Relaxed structures from a DFT study of an adatom of Na on free-standing monolayer 2H-WS2

They can include metastable forms and reference structures, such as a clean host or a free molecule. Learned potentials proposed many of the starting structures, and made any amorphous part.

A slab (NaS72W36, net moment 1 μB), relaxed in rev-vdW-DF2:
109
Lattice="19.0394 0 0 -9.5197 16.4886 0 0 0 19" pbc="T T F"
S 0.003 1.833 6.845
S 6.347 1.833 6.844
S 12.691 1.833 6.845
S 4.761 4.581 6.846
S 7.932 4.581 6.846
S -3.173 7.326 6.847
S 0.001 7.328 6.849
S 3.174 7.328 6.844
S 6.347 7.327 6.846
S 9.519 7.328 6.844
S 12.693 7.328 6.849
S -4.76 10.076 6.847
S -1.586 10.076 6.847
S 1.587 10.076 6.849
S 11.106 10.076 6.849
S -6.348 12.825 6.847
S -3.173 12.825 6.847
S 0.002 12.825 6.847
S 6.347 12.821 6.845
S -4.76 15.573 6.849
S -1.586 15.573 6.849
S 3.174 1.836 6.852
S 9.519 1.836 6.852
S 15.866 1.829 6.855
S -1.586 4.575 6.855
S 1.591 4.578 6.852
S 11.102 4.578 6.852
S 14.279 4.575 6.855
S 4.763 10.073 6.852
S 7.93 10.074 6.852
S 3.178 12.826 6.855
S 9.515 12.826 6.855
S -7.937 15.575 6.855
S 1.591 15.575 6.855
S 4.763 15.574 6.855
S 7.931 15.574 6.855
W -0.001 0.014 8.429
W 3.176 0.002 8.425
W 6.347 0.005 8.423
W 9.517 0.002 8.425
W 12.695 0.014 8.429
W 15.866 0 8.431
W -1.575 2.74 8.429
W 1.583 2.746 8.427
W 11.11 2.746 8.427
W 14.268 2.74 8.429
W 4.767 2.751 8.424
W 7.926 2.751 8.424
W -3.173 5.499 8.427
W 0.004 5.497 8.425
W 3.179 5.501 8.424
W 6.347 5.496 8.423
W 9.514 5.501 8.424
W 12.69 5.497 8.425
W -4.756 8.244 8.423
W -1.59 8.244 8.423
W 1.591 8.242 8.423
W 4.759 8.237 8.424
W 7.935 8.237 8.424
W 11.102 8.242 8.423
W -6.344 10.995 8.423
W -3.173 10.992 8.422
W -0.002 10.995 8.423
W 3.174 10.989 8.425
W 6.347 10.996 8.427
W 9.519 10.989 8.425
W -7.931 13.739 8.427
W -4.761 13.737 8.423
W -1.585 13.737 8.423
W 1.585 13.739 8.427
W 4.773 13.734 8.429
W 7.92 13.734 8.429
S 0.008 1.836 10.016
S 3.179 1.836 9.999
S 6.347 1.832 10.003
S 9.515 1.836 9.999
S 12.686 1.836 10.016
S 15.866 1.843 10.008
S -1.584 4.583 9.999
S 1.593 4.583 9.999
S 4.762 4.581 10
S 7.931 4.581 10
S 11.1 4.583 9.999
S 14.278 4.583 9.999
S -3.173 7.33 10.001
S 0.001 7.33 9.998
S 3.174 7.328 10.003
S 6.347 7.326 10
S 9.52 7.328 10.003
S 12.693 7.33 9.997
S -4.759 10.077 9.998
S -1.587 10.077 9.998
S 1.585 10.075 9.998
S 4.761 10.07 9.999
S 7.933 10.07 9.999
S 11.108 10.075 9.997
S -6.345 12.823 10.001
S -3.173 12.824 9.998
S -0.001 12.823 10.001
S 3.172 12.821 9.999
S 6.347 12.816 10.015
S 9.522 12.821 9.999
S -7.929 15.573 9.999
S -4.758 15.572 9.997
S -1.588 15.572 9.997
S 1.583 15.573 9.999
S 4.751 15.567 10.008
S 7.943 15.567 10.008
Na 15.868 -0.001 12.156

A slab (NaS162W81, net moment 1 μB), relaxed in r2SCAN+rVV10:
244
Lattice="28.5298 0 0 -14.2649 24.7075 0 0 0 19" pbc="T T F"
S 0.005 1.833 6.919
S 3.172 1.832 6.914
S 6.341 1.832 6.906
S 9.51 1.831 6.902
S 12.68 1.831 6.902
S 15.849 1.832 6.905
S 19.017 1.832 6.915
S 22.184 1.833 6.919
S 25.36 1.834 6.932
S -1.582 4.576 6.918
S 1.588 4.576 6.915
S 4.757 4.576 6.907
S 7.926 4.576 6.903
S 11.095 4.577 6.901
S 14.264 4.576 6.903
S 17.433 4.576 6.907
S 20.602 4.577 6.915
S 23.772 4.576 6.918
S -3.17 7.32 6.91
S 0.002 7.321 6.908
S 3.172 7.321 6.905
S 6.341 7.321 6.903
S 9.51 7.321 6.901
S 12.68 7.321 6.901
S 15.849 7.321 6.903
S 19.018 7.321 6.905
S 22.188 7.321 6.908
S -4.756 10.065 6.903
S -1.584 10.065 6.903
S 1.586 10.066 6.902
S 4.756 10.066 6.902
S 7.926 10.065 6.901
S 11.095 10.066 6.901
S 14.264 10.065 6.901
S 17.434 10.066 6.902
S 20.604 10.066 6.902
S -6.341 12.811 6.899
S -3.17 12.811 6.899
S 0.001 12.811 6.899
S 3.171 12.811 6.9
S 6.341 12.811 6.902
S 9.51 12.81 6.903
S 12.68 12.81 6.903
S 15.849 12.811 6.902
S 19.019 12.811 6.9
S -7.926 15.556 6.899
S -4.756 15.556 6.897
S -1.584 15.556 6.897
S 1.586 15.556 6.899
S 4.756 15.556 6.902
S 7.926 15.554 6.906
S 11.095 15.555 6.907
S 14.264 15.554 6.906
S 17.434 15.556 6.902
S -9.511 18.302 6.903
S -6.34 18.302 6.899
S -3.17 18.302 6.897
S 0 18.302 6.899
S 3.171 18.302 6.903
S 6.341 18.3 6.908
S 9.511 18.299 6.914
S 12.68 18.298 6.914
S 15.85 18.3 6.908
S -11.095 21.047 6.91
S -7.925 21.048 6.903
S -4.755 21.048 6.899
S -1.585 21.048 6.899
S 1.586 21.048 6.903
S 4.756 21.047 6.91
S 7.926 21.044 6.917
S 11.095 21.041 6.918
S 14.264 21.044 6.917
S -12.677 23.794 6.917
S -9.509 23.794 6.908
S -6.339 23.793 6.902
S -3.17 23.794 6.9
S -0.001 23.793 6.902
S 3.169 23.793 6.908
S 6.338 23.795 6.917
S 9.506 23.79 6.932
S 12.684 23.79 6.931
W 0.014 0.009 8.483
W 3.177 0 8.475
W 6.344 0.002 8.467
W 9.511 0.001 8.463
W 12.679 0.001 8.463
W 15.846 0.001 8.467
W 19.013 0 8.475
W 22.176 0.009 8.483
W 25.36 0 8.482
W 1.591 2.748 8.48
W 4.761 2.748 8.471
W 7.928 2.746 8.465
W 11.095 2.746 8.463
W 14.262 2.746 8.465
W 17.429 2.748 8.471
W 20.599 2.748 8.48
W -1.57 2.752 8.483
W 23.76 2.752 8.483
W -3.169 5.494 8.477
W 0.004 5.496 8.475
W 3.176 5.494 8.471
W 6.343 5.492 8.466
W 9.511 5.492 8.464
W 12.679 5.492 8.464
W 15.847 5.492 8.466
W 19.014 5.494 8.471
W 22.186 5.496 8.475
W -4.756 8.239 8.468
W -1.583 8.239 8.468
W 1.588 8.238 8.467
W 4.757 8.237 8.465
W 7.926 8.236 8.464
W 11.095 8.236 8.463
W 14.263 8.236 8.464
W 17.433 8.237 8.465
W 20.602 8.238 8.467
W -6.341 10.983 8.463
W -3.17 10.982 8.463
W 0.001 10.983 8.463
W 3.171 10.982 8.463
W 6.341 10.981 8.463
W 9.51 10.98 8.464
W 12.679 10.98 8.464
W 15.849 10.981 8.463
W 19.019 10.982 8.463
W -7.925 13.726 8.461
W -4.755 13.727 8.459
W -1.585 13.727 8.459
W 1.585 13.726 8.461
W 4.755 13.725 8.463
W 7.925 13.724 8.465
W 11.095 13.723 8.466
W 14.265 13.724 8.465
W 17.435 13.725 8.463
W -9.509 16.47 8.463
W -6.34 16.471 8.459
W -3.17 16.472 8.458
W 0 16.471 8.459
W 3.169 16.47 8.463
W 6.34 16.468 8.467
W 9.51 16.465 8.471
W 12.68 16.465 8.471
W 15.85 16.468 8.467
W -11.093 19.214 8.468
W -7.924 19.216 8.462
W -4.754 19.217 8.459
W -1.586 19.217 8.459
W 1.584 19.216 8.463
W 4.753 19.214 8.468
W 7.922 19.211 8.475
W 11.095 19.21 8.48
W 14.268 19.211 8.475
W 9.512 21.946 8.483
W 12.679 21.946 8.483
W -12.677 21.96 8.476
W -9.506 21.962 8.468
W -6.338 21.962 8.463
W -3.17 21.962 8.461
W -0.002 21.962 8.463
W 3.167 21.962 8.468
W 6.337 21.961 8.476
S 0.012 1.837 10.046
S 3.182 1.832 10.036
S 6.347 1.831 10.029
S 9.512 1.83 10.026
S 12.678 1.83 10.026
S 15.843 1.831 10.029
S 19.008 1.832 10.036
S 22.178 1.837 10.046
S 25.36 1.851 10.036
S -1.579 4.588 10.039
S 1.593 4.584 10.036
S 4.762 4.579 10.031
S 7.929 4.577 10.027
S 11.095 4.576 10.025
S 14.261 4.577 10.027
S 17.428 4.579 10.031
S 20.597 4.584 10.036
S 23.77 4.588 10.039
S -3.17 7.329 10.032
S 0.003 7.329 10.032
S 3.174 7.326 10.029
S 6.343 7.323 10.027
S 9.511 7.321 10.025
S 12.679 7.321 10.025
S 15.847 7.323 10.027
S 19.016 7.326 10.029
S 22.187 7.329 10.032
S -4.756 10.071 10.027
S -1.584 10.071 10.027
S 1.586 10.071 10.026
S 4.756 10.068 10.026
S 7.926 10.066 10.025
S 11.095 10.065 10.025
S 14.264 10.066 10.025
S 17.434 10.068 10.026
S 20.604 10.071 10.026
S -6.34 12.813 10.023
S -3.17 12.814 10.022
S 0 12.813 10.023
S 3.17 12.812 10.024
S 6.339 12.81 10.026
S 9.509 12.807 10.027
S 12.681 12.807 10.027
S 15.851 12.81 10.026
S 19.02 12.812 10.024
S 11.095 15.549 10.031
S -7.923 15.556 10.023
S -4.754 15.557 10.021
S -1.586 15.557 10.021
S 1.583 15.556 10.023
S 4.752 15.553 10.026
S 7.923 15.55 10.029
S 14.267 15.55 10.029
S 17.438 15.553 10.026
S -9.506 18.299 10.026
S -6.338 18.3 10.022
S -3.17 18.301 10.021
S -0.002 18.3 10.022
S 3.166 18.299 10.026
S 6.335 18.295 10.032
S 9.506 18.291 10.036
S 12.684 18.291 10.036
S 15.856 18.295 10.032
S -11.087 21.043 10.031
S -7.92 21.045 10.026
S -4.753 21.046 10.023
S -1.587 21.046 10.023
S 1.58 21.045 10.027
S 4.748 21.043 10.031
S 7.917 21.036 10.038
S 11.095 21.033 10.046
S 14.273 21.036 10.038
S -12.666 23.791 10.038
S -9.501 23.791 10.032
S -6.335 23.791 10.026
S -3.17 23.792 10.024
S -0.005 23.791 10.026
S 3.161 23.791 10.032
S 6.327 23.791 10.038
S 9.492 23.782 10.035
S 12.699 23.781 10.036
Na 25.361 -0.002 12.103
